Relaxed surfaces of TlBa2V2O8Cs (P21)

Miller indices refer to the conventional cell with roughly a = 8.0 Å, b = 10.5 Å, c = 6.0 Å, beta = 90.0°. A slab's termination, or an adsorbate's site, needn't be the most stable one. Unless it was free, the lattice is the bulk crystal's, which may come from another functional.

A (110) slab (8 Ba, 4 Cs, 32 O, 4 Tl and 8 V atoms), relaxed in r2SCAN with the first 22 atoms held:
56
Lattice="6.0104 0 0 0.0099 13.1707 0 0 0 28.5341" pbc="T T F"
V 1.455 7.864 11.941
O 0.082 8.884 11.884
Ba 1.627 4.423 12.365
Ba 4.413 11.014 12.373
O 1.477 1.559 12.515
Tl 4.654 1.705 12.624
V 1.576 13.075 13.004
O 1.492 6.969 13.402
O 0.104 12.665 13.811
Cs 4.487 7.155 13.853
O 2.958 12.8 13.984
O 5.958 4.344 14.55
O 3.129 4.439 14.713
Tl 1.386 10.06 14.932
O 4.564 10.128 15.101
V 4.585 4.024 15.52
Cs 1.553 1.994 15.71
O 4.548 2.381 16.006
Ba 1.456 6.047 16.167
Ba 4.594 12.643 16.18
O 3.092 8.209 16.584
V 4.474 9.227 16.572
O 5.955 12.728 8.365
Tl 1.341 4.979 8.612
O 3.146 12.821 8.563
O 4.526 5.501 8.819
Cs 1.583 10.418 8.92
V 4.597 12.359 9.287
O 4.556 10.645 9.654
Ba 1.432 1.145 9.81
Ba 4.587 7.818 10.019
O 2.99 3.485 10.09
V 4.43 4.439 10.144
O 5.932 3.568 10.269
O 1.275 6.78 10.614
O 4.797 0.031 10.802
O 4.245 5.483 11.479
O 1.779 12.142 11.614
O 2.913 8.746 11.766
O 5.963 8.371 16.701
O 4.765 4.943 16.944
O 1.301 11.607 16.981
O 1.806 3.967 17.9
O 4.285 10.298 17.883
O 2.903 0.385 18.242
V 1.455 12.654 18.347
O 0.046 0.475 18.371
Ba 1.62 9.208 18.52
Ba 4.452 2.83 18.649
O 1.568 6.52 18.907
V 1.622 4.853 19.337
O 1.491 11.608 19.705
Tl 4.66 6.32 19.954
O 0.119 4.42 20.072
O 3.043 4.522 20.246
Cs 4.471 12.052 20.352

A (100) slab (8 Ba, 4 Cs, 32 O, 4 Tl and 8 V atoms), relaxed in r2SCAN:
56
Lattice="6.0104 0 0 0 10.4505 0 0 0 33.5113" pbc="T T F"
Tl 1.359 10.081 7.228
O 3.017 8.891 8.53
O 4.577 0.799 8.585
O 5.933 8.811 8.704
V 4.466 9.642 9.082
Ba 1.595 8.577 10.758
O 4.303 9.771 10.793
Ba 4.651 1.895 10.937
O 1.302 0.944 10.967
Cs 1.593 4.439 11.752
O 4.582 4.506 12.302
O 6.007 6.941 12.371
O 3.146 6.921 12.498
V 1.498 0.962 12.658
V 4.605 6.117 12.904
O 2.973 1.764 13.028
O 0.107 1.769 13.247
O 1.532 9.783 13.197
Cs 4.521 9.57 13.671
O 4.729 6.033 14.623
Ba 1.497 7.33 14.698
Ba 4.439 3.205 14.786
O 1.729 4.523 14.786
Tl 1.392 0.885 16.252
O 4.566 0.791 16.443
O 3.098 8.818 16.433
V 1.564 4.402 16.468
O 5.935 8.802 16.598
O 0.115 3.577 16.914
V 4.486 9.627 17.043
O 2.952 3.593 17.078
O 1.484 6.016 17.068
Tl 4.658 6.111 17.259
Ba 1.61 8.43 18.725
O 4.321 9.748 18.725
Ba 4.553 2.105 18.813
O 1.321 0.808 18.889
Cs 1.529 4.345 19.84
O 4.518 4.558 20.314
O 5.943 6.994 20.264
O 3.077 6.989 20.484
V 1.445 0.892 20.607
V 4.552 6.188 20.853
O 2.904 1.696 21.014
O 0.043 1.716 21.141
O 1.468 9.731 21.21
Cs 4.457 9.664 21.759
O 4.747 6.17 22.544
Ba 1.399 7.12 22.574
O 1.747 4.546 22.718
Ba 4.455 3.352 22.753
V 1.584 4.417 24.429
O 0.117 3.585 24.807
O 1.473 6.024 24.926
O 3.033 3.666 24.981
Tl 4.691 4.856 26.283

A (111) slab (12 Ba, 6 Cs, 48 O, 6 Tl and 12 V atoms), relaxed in r2SCAN with the first 32 atoms held:
84
Lattice="10.013 0 0 3.6019 11.5049 0 0 0 29.6281" pbc="T T F"
O 4.943 3.176 12.391
Cs 8.028 2.189 12.561
Tl 4.068 0.311 12.697
Ba 3.94 10.349 12.801
O 11.243 10.678 13.021
O 9.835 4.803 13.231
O 7.292 5.849 13.259
Cs 11.206 7.548 13.416
O 10.233 1.267 14.269
V 8.552 5.254 14.269
O 3.389 5.368 14.327
O 4.277 8.061 14.276
O 2.875 2.176 14.568
V 10.681 10.839 14.634
Ba 7.042 8.352 14.688
O 5.832 10.957 14.682
O 6.61 0.953 14.941
O 9.398 9.757 14.966
V 1.681 1.039 15.084
Ba 5.281 3.543 15.089
O 7.99 3.924 15.196
O 9.022 6.541 15.3
V 3.938 6.705 15.272
O 11.941 10.458 15.742
O 5.399 6.234 15.975
Tl 1.55 4.418 16.271
O 2.743 7.052 16.471
Ba 8.59 1.666 16.715
O 1.341 1.164 16.762
Cs 4.426 0.177 16.931
Tl 4.068 9.804 17.068
Ba 10.351 8.337 17.172
Cs 1.83 4.317 8.097
O 1.205 1.165 8.533
O 2.935 6.965 8.578
Cs 4.702 9.173 8.759
Ba 3.694 0.848 8.99
O 10.43 7.83 9.387
O 3.938 3.299 9.83
V 11.953 7.283 9.899
O 7.878 10.119 9.951
V 0.615 1.357 10.128
O 6.943 7.434 10.156
O 5.823 1.422 10.377
O 10.201 2.983 10.43
O 6.616 4.18 10.411
O 9.406 0.232 10.53
Ba 10.579 10.304 10.523
V 5.385 3.066 10.732
Ba 8.878 5.689 10.796
O 11.638 5.838 10.815
O 12.63 8.579 10.846
V 7.471 8.806 11.013
O 2.004 1.02 11.131
Tl 5.16 6.291 11.688
O 8.85 8.386 11.895
O 6.237 9.247 12.118
Ba 2.185 3.681 12.29
O 7.582 8.694 17.459
O 6.16 2.781 17.621
O 3.628 3.81 17.724
Cs 7.601 5.518 17.777
O 9.867 3.43 18.494
O 10.407 10.812 18.566
V 4.918 3.226 18.703
O 10.879 6.082 18.705
O 9.491 0.069 18.867
Ba 3.559 6.396 18.921
O 12.283 8.859 19.045
V 7.108 8.848 19.101
Ba 1.666 1.581 19.327
O 6.651 10.473 19.416
V 11.866 10.496 19.426
O 5.941 7.665 19.512
O 4.365 1.859 19.607
V 10.327 4.677 19.589
O 5.404 4.542 19.678
O 8.542 8.63 20.056
O 1.618 4.054 20.439
O 9.045 5.242 20.594
Ba 8.92 11.223 20.682
O 11.406 10.681 21.036
Tl 10.44 7.498 21.077
Tl 6.783 5.907 21.335
